Relaxed structures from a DFT study of these cases:
- bis(ethylcyclopentadienyl)ruthenium adsorbed on a full inhibitor layer of isopropanol (bound by iPrOH → C3H7O* + ½ H2; 5.0 per nm²) on bare TiN(100)
- the reaction [C3H7O]* + Ru(EtCp)2 → EtCp* + [C3H7O]Ru(EtCp) (Ru(EtCp)2 = bis(ethylcyclopentadienyl)ruthenium) at a full inhibitor layer of isopropanol (bound by iPrOH → C3H7O* + ½ H2; 5.0 per nm²) on bare TiN(100)
- bis(ethylcyclopentadienyl)ruthenium adsorbed on a full inhibitor layer of isopropanol (bound by iPrOH → C3H7O* + ½ H2; 5.0 per nm²), less one molecule per cell, on bare TiN(100)
- the reaction Ru(EtCp)2 → C14H17Ru* + H* (by C-H scission, on the surface's metal atoms; Ru(EtCp)2 = bis(ethylcyclopentadienyl)ruthenium) at a full inhibitor layer of isopropanol (bound by iPrOH → C3H7O* + ½ H2; 5.0 per nm²), less one molecule per cell, on bare TiN(100)
- the reaction [C3H7O]* + Ru(EtCp)2 → EtCp* + [C3H7O]Ru(EtCp) (Ru(EtCp)2 = bis(ethylcyclopentadienyl)ruthenium) at a full inhibitor layer of isopropanol (bound by iPrOH → C3H7O* + ½ H2; 5.0 per nm²), less one molecule per cell, on bare TiN(100)

They can include metastable forms and reference structures, such as a clean host or a free molecule. Learned potentials proposed many of the starting structures, and made any amorphous part.

A slab (C41H81N80O9RuTi80), relaxed in r2SCAN+rVV10 with the first 80 atoms held:
292
Lattice="13.3585 0 0 0 13.3585 0 0 0 30" pbc="T T F"
N 0 0 6
N 6.679 0 6
Ti 4.676 0.668 6
Ti 11.355 0.668 6
N 2.672 1.336 6
N 9.351 1.336 6
Ti 0.668 2.004 6
Ti 7.347 2.004 6
N 5.343 2.672 6
N 12.023 2.672 6
Ti 3.34 3.34 6
Ti 10.019 3.34 6
N 1.336 4.008 6
N 8.015 4.008 6
Ti 6.011 4.676 6
Ti 12.691 4.676 6
N 4.008 5.343 6
N 10.687 5.343 6
Ti 2.004 6.011 6
Ti 8.683 6.011 6
N 0 6.679 6
N 6.679 6.679 6
Ti 4.676 7.347 6
Ti 11.355 7.347 6
N 2.672 8.015 6
N 9.351 8.015 6
Ti 0.668 8.683 6
Ti 7.347 8.683 6
N 5.343 9.351 6
N 12.023 9.351 6
Ti 3.34 10.019 6
Ti 10.019 10.019 6
N 1.336 10.687 6
N 8.015 10.687 6
Ti 6.011 11.355 6
Ti 12.691 11.355 6
N 4.008 12.023 6
N 10.687 12.023 6
Ti 2.004 12.691 6
Ti 8.683 12.691 6
Ti 0 0 8.112
Ti 6.679 0 8.112
N 4.676 0.668 8.112
N 11.355 0.668 8.112
Ti 2.672 1.336 8.112
Ti 9.351 1.336 8.112
N 0.668 2.004 8.112
N 7.347 2.004 8.112
Ti 5.343 2.672 8.112
Ti 12.023 2.672 8.112
N 3.34 3.34 8.112
N 10.019 3.34 8.112
Ti 1.336 4.008 8.112
Ti 8.015 4.008 8.112
N 6.011 4.676 8.112
N 12.691 4.676 8.112
Ti 4.008 5.343 8.112
Ti 10.687 5.343 8.112
N 2.004 6.011 8.112
N 8.683 6.011 8.112
Ti 0 6.679 8.112
Ti 6.679 6.679 8.112
N 4.676 7.347 8.112
N 11.355 7.347 8.112
Ti 2.672 8.015 8.112
Ti 9.351 8.015 8.112
N 0.668 8.683 8.112
N 7.347 8.683 8.112
Ti 5.343 9.351 8.112
Ti 12.023 9.351 8.112
N 3.34 10.019 8.112
N 10.019 10.019 8.112
Ti 1.336 10.687 8.112
Ti 8.015 10.687 8.112
N 6.011 11.355 8.112
N 12.691 11.355 8.112
Ti 4.008 12.023 8.112
Ti 10.687 12.023 8.112
N 2.004 12.691 8.112
N 8.683 12.691 8.112
N 6.678 -0.001 10.229
Ti 4.686 0.711 10.22
Ti 11.37 0.67 10.229
N 2.673 1.334 10.231
Ti 0.677 2.006 10.238
Ti 7.353 2.018 10.231
N 12.028 2.675 10.233
Ti 3.327 3.337 10.235
Ti 10.017 3.335 10.237
N 8.019 4.014 10.234
Ti 6.014 4.669 10.237
Ti 12.7 4.675 10.236
N 4.011 5.35 10.242
Ti 2.008 6.021 10.238
Ti 8.693 6.011 10.238
N 0.003 6.679 10.232
Ti 11.356 7.335 10.233
Ti 4.687 7.371 10.23
N 9.347 8.014 10.228
Ti 0.65 8.69 10.235
Ti 7.318 8.653 10.208
Ti 3.35 9.974 10.215
Ti 10.053 9.998 10.218
N 1.342 10.685 10.233
N 8.024 10.688 10.234
Ti 5.995 11.327 10.209
Ti 12.688 11.361 10.23
N 3.998 12.024 10.237
N 10.685 12.025 10.228
Ti 1.977 12.701 10.231
Ti 8.699 12.742 10.211
N -0.001 0.002 10.27
N 9.358 1.347 10.264
N 5.345 2.682 10.267
N 1.338 4.011 10.268
N 10.691 5.339 10.268
N 6.679 6.669 10.267
N 2.668 8.011 10.268
N 5.345 9.35 10.266
N 12.025 9.35 10.267
Ti 6.69 0.016 12.199
Ti 2.672 1.334 12.234
Ti 12.036 2.661 12.224
Ti 8.015 4.013 12.239
Ti 4.009 5.333 12.223
Ti 0.003 6.692 12.226
Ti 9.36 8.005 12.229
Ti 1.317 10.692 12.219
Ti 8.004 10.696 12.192
Ti 4.023 12.005 12.216
Ti 10.683 12.033 12.209
N 4.683 0.652 12.327
N 11.356 0.668 12.322
N 0.67 1.992 12.34
N 7.35 2.003 12.322
N 3.335 3.346 12.332
N 10.028 3.333 12.326
N 6.007 4.661 12.333
N 12.702 4.675 12.327
N 2.01 6.014 12.328
N 8.683 6.015 12.323
N 4.675 7.345 12.312
N 11.353 7.332 12.322
N 0.646 8.695 12.328
N 7.368 8.694 12.291
N 3.332 10.028 12.316
N 10 10.036 12.321
N 6.026 11.381 12.31
N 12.681 11.351 12.323
N 2.016 12.682 12.341
N 8.678 12.692 12.343
Ti 5.367 9.363 12.537
Ti 9.358 1.339 12.603
Ti 5.342 2.659 12.591
Ti 1.338 4.017 12.613
Ti 10.699 5.327 12.592
Ti 6.676 6.691 12.569
Ti 2.682 8.035 12.579
Ti 11.987 9.355 12.586
Ti 0.007 13.345 12.597
H 8.914 8.63 14.342
O 5.469 9.489 14.35
O 9.323 1.348 14.437
O 5.272 2.493 14.413
O 1.267 4.023 14.433
O 10.634 5.224 14.412
O 6.574 6.712 14.374
O 2.612 8.019 14.393
O 11.755 9.321 14.407
O 13.325 13.18 14.419
H 3.04 0.675 14.482
H 8.234 3.623 14.545
H 4.606 12.081 14.544
H 12.22 2.655 14.638
H 0.189 6.69 14.594
H 0.911 10.586 14.585
H 9.238 12.063 14.712
H 4.353 5.136 14.756
H 10.114 7.347 14.807
H 8.131 5.394 14.901
H 3.386 10.808 14.893
H 6.982 11.6 14.96
H 2.831 2.336 15.127
C 9.652 8.297 15.088
H 5.336 0.608 15.174
C 8.51 4.432 15.24
H 4.913 7.493 15.217
H 12.178 11.673 15.179
C 3.32 1.372 15.285
H 0.193 8.305 15.321
H 10.246 10.344 15.298
C 4.267 11.324 15.266
H 7.724 0.527 15.408
C 4.833 1.569 15.373
H 0.221 1.83 15.401
H 10.406 3.463 15.406
C 10.016 4.484 15.447
H 13.024 4.82 15.405
H 2.444 6.25 15.376
C 0.575 7.293 15.428
C 10.716 9.356 15.358
C 13.098 12.222 15.421
C 8.815 0.644 15.54
C 12.922 2.692 15.482
C 0.358 3.978 15.511
C 5.667 6.737 15.453
C 2.089 7.283 15.472
C 5.361 10.297 15.48
C 0.885 11.236 15.469
C 4.998 5.384 15.609
H 1.817 11.79 15.55
C 9.476 12.64 15.606
H 5.734 4.586 15.682
H 10.555 12.784 15.653
C 6.7 10.943 15.788
H 7.479 10.188 15.911
H 9.048 8.111 15.978
H 2.921 0.926 16.201
H 7.989 4.187 16.168
H 4.015 11.858 16.184
H 0.156 6.845 16.333
H 5.064 9.661 16.329
H 0.8 10.562 16.324
H 12.312 2.601 16.384
H 4.362 5.371 16.498
H 9.158 12.072 16.482
H 6.88 8.109 16.589
C 6.406 7.137 16.723
H 6.652 11.549 16.698
H 12.159 0.296 16.755
C 9.07 1.401 16.836
C 5.237 2.028 16.768
H 6.296 2.287 16.787
H 8.607 2.384 16.823
C 1.117 4.095 16.826
H 1.745 4.984 16.845
C 10.368 5.1 16.795
C 2.583 7.885 16.778
H 3.67 7.878 16.835
C 11.282 9.188 16.762
C 12.948 12.904 16.776
H 11.448 5.231 16.887
H 9.893 6.076 16.912
H 11.656 8.173 16.909
H 2.255 8.923 16.857
H 12.1 9.887 16.932
H 10.145 1.527 16.987
H 1.76 3.222 16.963
H 7.178 6.402 16.967
H 0.522 0.047 17.054
H 4.657 2.903 17.069
H 5.059 1.231 17.494
H 10.503 9.38 17.505
H 12.706 12.168 17.547
H 10.028 4.453 17.606
H 5.717 7.203 17.568
H 2.191 7.334 17.637
H 8.666 0.84 17.682
H 0.419 4.144 17.667
H 2.18 11.787 18.083
H 0.47 9.025 18.461
H 4.858 11.725 18.488
C 2.721 11.066 18.678
H 2.916 0.64 18.891
H 2.045 2.183 18.946
C 4.135 11.029 18.887
H 0.087 10.53 19.271
C 0.674 9.611 19.366
C 2.125 9.971 19.387
C 2.592 1.453 19.544
C 4.425 9.907 19.722
H 3.488 1.947 19.926
C 3.19 9.256 20.027
H 5.403 9.603 20.061
H 0.797 0.502 20.262
H 12.494 8.63 20.533
H 0.713 7.856 20.645
H 3.08 8.375 20.639
C 0.208 8.822 20.583
C 1.723 0.916 20.673
Ru 3.125 11.301 20.793
H 1.423 1.746 21.326
H 4.561 0.4 21.449
H 0.422 9.37 21.503
C 2.385 13.221 21.506
C 3.78 13.11 21.815
H 0.651 11.98 22.181
C 1.715 12.163 22.202
C 3.966 11.992 22.685
C 2.687 11.405 22.925
H 4.906 11.655 23.092
H 2.49 10.546 23.549

A slab (C41H81N80O9RuTi80), relaxed in r2SCAN+rVV10 with the first 80 atoms held:
292
Lattice="13.3585 0 0 0 13.3585 0 0 0 30" pbc="T T F"
N 0 0 6
N 6.679 0 6
Ti 4.676 0.668 6
Ti 11.355 0.668 6
N 2.672 1.336 6
N 9.351 1.336 6
Ti 0.668 2.004 6
Ti 7.347 2.004 6
N 5.343 2.672 6
N 12.023 2.672 6
Ti 3.34 3.34 6
Ti 10.019 3.34 6
N 1.336 4.008 6
N 8.015 4.008 6
Ti 6.011 4.676 6
Ti 12.691 4.676 6
N 4.008 5.343 6
N 10.687 5.343 6
Ti 2.004 6.011 6
Ti 8.683 6.011 6
N 0 6.679 6
N 6.679 6.679 6
Ti 4.676 7.347 6
Ti 11.355 7.347 6
N 2.672 8.015 6
N 9.351 8.015 6
Ti 0.668 8.683 6
Ti 7.347 8.683 6
N 5.343 9.351 6
N 12.023 9.351 6
Ti 3.34 10.019 6
Ti 10.019 10.019 6
N 1.336 10.687 6
N 8.015 10.687 6
Ti 6.011 11.355 6
Ti 12.691 11.355 6
N 4.008 12.023 6
N 10.687 12.023 6
Ti 2.004 12.691 6
Ti 8.683 12.691 6
Ti 0 0 8.112
Ti 6.679 0 8.112
N 4.676 0.668 8.112
N 11.355 0.668 8.112
Ti 2.672 1.336 8.112
Ti 9.351 1.336 8.112
N 0.668 2.004 8.112
N 7.347 2.004 8.112
Ti 5.343 2.672 8.112
Ti 12.023 2.672 8.112
N 3.34 3.34 8.112
N 10.019 3.34 8.112
Ti 1.336 4.008 8.112
Ti 8.015 4.008 8.112
N 6.011 4.676 8.112
N 12.691 4.676 8.112
Ti 4.008 5.343 8.112
Ti 10.687 5.343 8.112
N 2.004 6.011 8.112
N 8.683 6.011 8.112
Ti 0 6.679 8.112
Ti 6.679 6.679 8.112
N 4.676 7.347 8.112
N 11.355 7.347 8.112
Ti 2.672 8.015 8.112
Ti 9.351 8.015 8.112
N 0.668 8.683 8.112
N 7.347 8.683 8.112
Ti 5.343 9.351 8.112
Ti 12.023 9.351 8.112
N 3.34 10.019 8.112
N 10.019 10.019 8.112
Ti 1.336 10.687 8.112
Ti 8.015 10.687 8.112
N 6.011 11.355 8.112
N 12.691 11.355 8.112
Ti 4.008 12.023 8.112
Ti 10.687 12.023 8.112
N 2.004 12.691 8.112
N 8.683 12.691 8.112
N 6.678 -0.001 10.228
Ti 4.688 0.716 10.215
Ti 11.373 0.669 10.229
N 2.674 1.335 10.227
Ti 0.679 2.008 10.238
Ti 7.353 2.019 10.228
N 12.028 2.673 10.234
Ti 3.327 3.341 10.232
Ti 10.017 3.336 10.238
N 8.019 4.014 10.233
Ti 6.014 4.672 10.237
Ti 12.697 4.674 10.238
N 4.011 5.353 10.241
Ti 2.007 6.022 10.237
Ti 8.691 6.011 10.238
N 0.002 6.68 10.233
Ti 11.355 7.332 10.234
Ti 4.689 7.374 10.233
N 9.346 8.013 10.229
Ti 0.651 8.692 10.237
Ti 7.316 8.656 10.216
Ti 3.345 9.973 10.213
Ti 10.048 9.998 10.22
N 1.343 10.685 10.228
N 8.025 10.686 10.239
Ti 6.002 11.322 10.21
Ti 12.693 11.358 10.226
N 4.001 12.025 10.235
N 10.686 12.023 10.23
Ti 1.972 12.7 10.225
Ti 8.697 12.737 10.21
N 0 0.002 10.269
N 9.359 1.343 10.265
N 5.345 2.685 10.265
N 1.337 4.012 10.268
N 10.689 5.338 10.269
N 6.679 6.672 10.269
N 2.667 8.01 10.269
N 12.023 9.348 10.266
N 5.343 9.351 10.27
Ti 6.688 0.019 12.198
Ti 2.675 1.339 12.232
Ti 12.037 2.658 12.224
Ti 8.014 4.01 12.24
Ti 4.012 5.336 12.223
Ti 13.354 6.691 12.227
Ti 9.366 8.003 12.225
Ti 1.322 10.691 12.23
Ti 8.002 10.695 12.208
Ti 4.025 12.015 12.197
Ti 10.688 12.028 12.207
N 4.685 0.653 12.325
N 11.367 0.661 12.329
N 0.673 1.993 12.339
N 7.347 2.004 12.315
N 10.026 3.326 12.327
N 3.334 3.351 12.324
N 6.008 4.666 12.334
N 12.697 4.674 12.331
N 2.008 6.014 12.324
N 8.683 6.014 12.324
N 4.675 7.349 12.32
N 11.35 7.331 12.333
N 0.644 8.691 12.322
N 7.364 8.698 12.307
N 3.328 10.034 12.313
N 10.001 10.031 12.327
N 6.02 11.382 12.314
N 12.681 11.355 12.309
N 2.027 12.688 12.319
N 8.68 12.684 12.346
Ti 9.354 1.325 12.582
Ti 5.342 2.665 12.582
Ti 1.339 4.022 12.607
Ti 10.689 5.32 12.606
Ti 6.682 6.697 12.58
Ti 2.674 8.029 12.582
Ti 5.343 9.373 12.553
Ti 11.986 9.359 12.565
Ti 0.018 13.341 12.591
H 0.695 10.32 14.35
H 3.031 0.651 14.425
O 9.33 1.235 14.406
O 5.246 2.528 14.401
O 1.282 4.032 14.429
O 10.595 5.177 14.422
O 6.621 6.713 14.391
O 2.584 7.986 14.391
H 9.079 8.443 14.408
O 11.805 9.386 14.4
O 5.365 9.521 14.362
O 0.089 13.142 14.416
H 8.271 3.482 14.478
H 0.147 6.651 14.593
H 12.276 2.616 14.663
H 4.307 5.262 14.718
H 2.033 11.497 14.703
H 7.251 11.481 14.769
H 4.74 12.026 14.821
H 2.74 2.358 14.936
H 8.064 5.215 14.973
H 10.364 7.349 15.026
H 9.175 12.644 14.985
C 1.108 11.044 15.063
C 3.241 1.419 15.185
C 8.506 4.253 15.229
C 9.818 8.276 15.206
H 7.757 9.831 15.218
H 10.239 10.393 15.231
H 5.256 0.691 15.256
H 2.407 6.197 15.331
H 5.015 7.547 15.291
H 0.17 8.264 15.326
C 9.28 0.286 15.44
C 4.736 1.652 15.371
H 0.294 1.805 15.407
H 10.443 3.374 15.361
C 10.009 4.377 15.43
H 13.047 4.786 15.444
C 0.546 7.249 15.425
C 10.785 9.441 15.365
H 12.455 11.679 15.416
C 0.097 12.132 15.396
C 12.986 2.659 15.5
C 0.399 3.957 15.526
C 5.724 6.736 15.48
C 2.063 7.23 15.456
C 5.67 10.22 15.527
C 7.123 10.672 15.497
H 11.419 0.309 15.554
H 5.672 4.58 15.585
C 4.98 5.419 15.571
H 7.154 0.518 15.743
C 4.702 11.377 15.706
H 3.691 10.996 15.828
H 1.352 10.44 15.939
H 2.794 1.033 16.103
H 8.023 3.884 16.138
H 9.209 8.145 16.103
C 10.569 0.325 16.234
C 8.077 0.565 16.32
H 0.133 6.802 16.333
H 12.389 2.557 16.409
H 5.535 9.535 16.378
H 4.357 5.39 16.468
H 7.451 11.047 16.469
H 4.958 11.992 16.574
H 8.167 1.57 16.739
H 7.079 7.925 16.671
H 10.616 1.242 16.829
C 5.016 2.186 16.769
C 1.177 4.072 16.832
H 1.804 4.962 16.845
C 10.334 4.968 16.796
C 6.492 7.012 16.767
C 2.57 7.795 16.773
H 3.656 7.873 16.783
C 11.379 9.417 16.77
C 0.406 12.717 16.77
H 1.446 13.048 16.817
H 6.051 2.518 16.852
H 11.407 5.143 16.893
H 9.815 5.918 16.941
H 2.167 8.796 16.93
H 12.184 10.145 16.87
H 10.635 12.828 16.913
H 13.123 0.207 17.002
H 4.362 3.029 16.998
H 1.82 3.2 16.964
H 7.17 6.187 16.997
H 11.781 8.427 16.995
H 8.015 13.21 17.145
H 4.84 1.403 17.51
H 10.608 9.65 17.508
H 0.261 11.954 17.54
H 10.022 4.282 17.588
H 5.801 7.134 17.606
H 2.259 7.172 17.616
H 0.488 4.121 17.679
H 2.55 11.262 18.117
H 0.476 8.844 18.585
H 2.074 1.641 18.693
H 5.168 10.925 18.714
H 3.07 0.179 18.801
C 2.959 10.543 18.813
C 4.343 10.361 19.122
C 2.661 1.018 19.37
H 0.239 10.397 19.356
C 0.708 9.417 19.492
C 2.192 9.603 19.576
H 3.5 1.62 19.725
H 0.912 0.016 20.135
C 4.442 9.307 20.08
C 3.12 8.838 20.356
C 1.806 0.513 20.524
H 5.353 8.934 20.522
H 12.371 8.665 20.61
C 0.099 8.714 20.698
H 0.469 7.691 20.787
Ru 3.259 10.942 20.919
H 2.866 8.049 21.047
H 1.448 1.37 21.108
H 4.684 0.106 21.24
C 2.516 12.924 21.442
H 0.349 9.243 21.62
C 3.923 12.859 21.709
H 0.824 11.741 22.301
C 1.886 11.941 22.271
C 4.154 11.845 22.689
C 2.891 11.275 23.038
H 5.114 11.556 23.089
H 2.728 10.48 23.75

A slab (C41H81N80O9RuTi80), relaxed in r2SCAN+rVV10 with the first 80 atoms held:
292
Lattice="13.3585 0 0 0 13.3585 0 0 0 30" pbc="T T F"
N 0 0 6
N 6.679 0 6
Ti 4.676 0.668 6
Ti 11.355 0.668 6
N 2.672 1.336 6
N 9.351 1.336 6
Ti 0.668 2.004 6
Ti 7.347 2.004 6
N 5.343 2.672 6
N 12.023 2.672 6
Ti 3.34 3.34 6
Ti 10.019 3.34 6
N 1.336 4.008 6
N 8.015 4.008 6
Ti 6.011 4.676 6
Ti 12.691 4.676 6
N 4.008 5.343 6
N 10.687 5.343 6
Ti 2.004 6.011 6
Ti 8.683 6.011 6
N 0 6.679 6
N 6.679 6.679 6
Ti 4.676 7.347 6
Ti 11.355 7.347 6
N 2.672 8.015 6
N 9.351 8.015 6
Ti 0.668 8.683 6
Ti 7.347 8.683 6
N 5.343 9.351 6
N 12.023 9.351 6
Ti 3.34 10.019 6
Ti 10.019 10.019 6
N 1.336 10.687 6
N 8.015 10.687 6
Ti 6.011 11.355 6
Ti 12.691 11.355 6
N 4.008 12.023 6
N 10.687 12.023 6
Ti 2.004 12.691 6
Ti 8.683 12.691 6
Ti 0 0 8.112
Ti 6.679 0 8.112
N 4.676 0.668 8.112
N 11.355 0.668 8.112
Ti 2.672 1.336 8.112
Ti 9.351 1.336 8.112
N 0.668 2.004 8.112
N 7.347 2.004 8.112
Ti 5.343 2.672 8.112
Ti 12.023 2.672 8.112
N 3.34 3.34 8.112
N 10.019 3.34 8.112
Ti 1.336 4.008 8.112
Ti 8.015 4.008 8.112
N 6.011 4.676 8.112
N 12.691 4.676 8.112
Ti 4.008 5.343 8.112
Ti 10.687 5.343 8.112
N 2.004 6.011 8.112
N 8.683 6.011 8.112
Ti 0 6.679 8.112
Ti 6.679 6.679 8.112
N 4.676 7.347 8.112
N 11.355 7.347 8.112
Ti 2.672 8.015 8.112
Ti 9.351 8.015 8.112
N 0.668 8.683 8.112
N 7.347 8.683 8.112
Ti 5.343 9.351 8.112
Ti 12.023 9.351 8.112
N 3.34 10.019 8.112
N 10.019 10.019 8.112
Ti 1.336 10.687 8.112
Ti 8.015 10.687 8.112
N 6.011 11.355 8.112
N 12.691 11.355 8.112
Ti 4.008 12.023 8.112
Ti 10.687 12.023 8.112
N 2.004 12.691 8.112
N 8.683 12.691 8.112
Ti 4.69 0.708 10.222
Ti 11.372 0.669 10.221
N 2.676 1.336 10.226
Ti 0.68 2.008 10.233
Ti 7.358 2.012 10.231
N 12.029 2.675 10.229
Ti 3.326 3.344 10.236
Ti 10.017 3.335 10.232
N 8.018 4.012 10.23
Ti 6.008 4.669 10.237
Ti 12.697 4.679 10.232
N 4.011 5.351 10.233
Ti 2.013 6.02 10.241
Ti 8.69 6.011 10.236
N 0.003 6.681 10.227
Ti 11.353 7.338 10.231
Ti 4.683 7.372 10.244
N 9.341 8.014 10.225
Ti 0.651 8.688 10.234
Ti 7.31 8.664 10.227
Ti 3.357 9.975 10.22
Ti 10.043 9.998 10.223
N 1.346 10.685 10.236
N 8.024 10.687 10.231
Ti 6.005 11.327 10.219
Ti 12.691 11.356 10.223
N 4.002 12.024 10.247
N 10.685 12.023 10.229
Ti 1.978 12.704 10.225
Ti 8.693 12.733 10.219
N 6.679 13.357 10.228
N 0.002 0.001 10.264
N 9.361 1.342 10.262
N 5.345 2.679 10.268
N 1.336 4.013 10.268
N 10.688 5.34 10.266
N 6.676 6.672 10.272
N 2.668 8.013 10.274
N 12.023 9.35 10.264
N 5.343 9.352 10.273
Ti 6.698 0.024 12.21
Ti 2.672 1.35 12.232
Ti 12.036 2.66 12.216
Ti 8.017 4.005 12.236
Ti 4.009 5.32 12.236
Ti 13.351 6.699 12.224
Ti 9.364 8 12.223
Ti 1.322 10.687 12.22
Ti 7.998 10.703 12.214
Ti 4.023 12.017 12.222
Ti 10.689 12.028 12.205
N 4.681 0.652 12.33
N 11.368 0.663 12.31
N 0.671 1.998 12.337
N 7.358 2.001 12.325
N 3.327 3.35 12.327
N 10.033 3.329 12.317
N 6.011 4.652 12.311
N 12.691 4.677 12.318
N 1.999 6.012 12.315
N 8.678 6.013 12.32
N 11.349 7.335 12.324
N 4.67 7.356 12.312
N 0.644 8.699 12.323
N 7.36 8.688 12.321
N 10.006 10.032 12.319
N 12.687 11.349 12.312
N 6.018 11.382 12.324
N 2.024 12.686 12.328
N 3.338 10.031 12.353
N 8.69 12.69 12.354
Ti 9.38 1.324 12.589
Ti 5.344 2.65 12.56
Ti 1.318 4.032 12.602
Ti 10.693 5.323 12.581
Ti 6.675 6.679 12.553
Ti 2.67 8.029 12.589
Ti 5.357 9.368 12.589
Ti 11.985 9.361 12.583
Ti 0.021 13.349 12.571
H 3.809 5.862 14.309
H 9.032 8.483 14.315
H 2.922 0.933 14.415
O 9.446 1.307 14.428
O 5.241 2.553 14.392
H 8.353 3.474 14.406
O 1.198 4.072 14.427
O 10.612 5.211 14.403
O 6.536 6.579 14.374
O 2.526 7.947 14.398
O 11.763 9.345 14.413
O 5.544 9.465 14.419
H 8.277 10.415 14.384
O 0.008 13.152 14.386
H 0.043 6.62 14.49
H 7.102 0.003 14.609
H 12.234 2.52 14.628
H 1.124 10.769 14.669
H 4.967 4.529 14.769
H 12.085 11.617 14.79
H 2.658 2.647 14.913
H 8.059 5.202 14.893
H 10.264 7.301 14.905
H 6.969 11.496 14.958
C 4.508 5.469 15.061
C 9.741 8.233 15.116
H 0.007 8.276 15.145
H 4.843 12.025 15.11
C 3.114 1.698 15.183
C 8.525 4.255 15.161
H 7.115 8.493 15.231
C 7.536 10.598 15.175
H 3.096 12.306 15.189
C 0.387 7.274 15.306
H 10.235 10.329 15.311
C 12.909 12.159 15.275
H 7.088 1.577 15.396
H 0.283 1.801 15.399
C 4.605 1.855 15.434
H 10.478 3.434 15.384
C 10.014 4.424 15.414
H 12.891 4.753 15.372
H 2.203 6.209 15.389
C 5.55 6.519 15.382
C 1.891 7.252 15.444
H 5.052 7.492 15.4
C 6.58 9.434 15.371
C 10.739 9.352 15.376
C 7.456 0.558 15.486
C 8.967 0.597 15.538
H 5.052 0.858 15.472
C 12.934 2.623 15.468
C 0.279 3.961 15.494
H 9.383 12.933 15.503
C 0.663 11.177 15.578
H 3.778 10.759 15.687
C 3.939 11.838 15.698
H 3.876 5.28 15.929
H 8.02 3.873 16.05
H 9.098 8.071 15.985
H 2.6 1.311 16.068
H 0.297 10.323 16.142
H 8.138 10.776 16.07
H 13.28 6.854 16.201
H 1.441 11.665 16.16
H 11.612 0.167 16.275
H 7.026 0.082 16.372
H 12.335 2.5 16.374
C 12.388 12.814 16.54
C 6.188 6.229 16.736
H 10.421 1.576 16.832
C 4.866 2.555 16.767
H 4.318 3.493 16.829
C 0.988 4.132 16.835
C 10.273 5.053 16.777
H 6.494 5.186 16.806
C 2.323 7.853 16.77
H 2.035 8.904 16.816
C 11.264 9.191 16.802
C 6.053 9.482 16.802
C 9.381 1.259 16.853
H 5.93 2.771 16.881
H 1.581 5.044 16.865
H 11.333 5.282 16.899
H 9.705 5.977 16.896
H 7.066 6.856 16.896
H 3.406 7.791 16.878
H 5.22 8.799 16.944
H 8.764 2.137 17.047
H 1.65 3.285 17.031
H 11.66 8.186 16.958
H 12.04 9.913 17.042
H 4.075 0.114 17.109
H 5.723 10.483 17.067
C 4.107 12.388 17.119
H 13.19 13.343 17.057
H 11.97 12.073 17.224
H 5.474 6.427 17.54
H 6.85 9.199 17.495
H 10.438 9.341 17.502
H 5.103 12.136 17.494
H 4.554 1.932 17.608
H 0.251 4.178 17.641
H 9.975 4.364 17.572
H 1.86 7.331 17.611
H 9.25 0.56 17.682
C 3.091 11.918 18.109
H 1.82 0.376 18.428
H 3.662 9.787 18.468
C 3.001 10.612 18.686
C 2.022 12.698 18.662
C 1.89 10.586 19.584
H 6.695 11.29 19.576
C 1.282 11.879 19.568
H 5.696 0.407 19.993
H 5.281 9.258 20.065
H 0.42 12.182 20.142
H 1.568 9.74 20.171
H 7.009 8.924 20.256
Ru 3.35 12.068 20.259
C 6.46 10.991 20.604
C 6.169 9.497 20.652
C 5.126 13.222 20.734
C 5.349 11.858 21.111
H 7.361 11.201 21.193
H 3.62 1.372 21.425
C 4.028 0.375 21.491
H 5.995 9.16 21.675
C 4.374 11.536 22.111
C 3.563 12.688 22.344
H 4.266 10.582 22.604
H 2.739 12.754 23.039
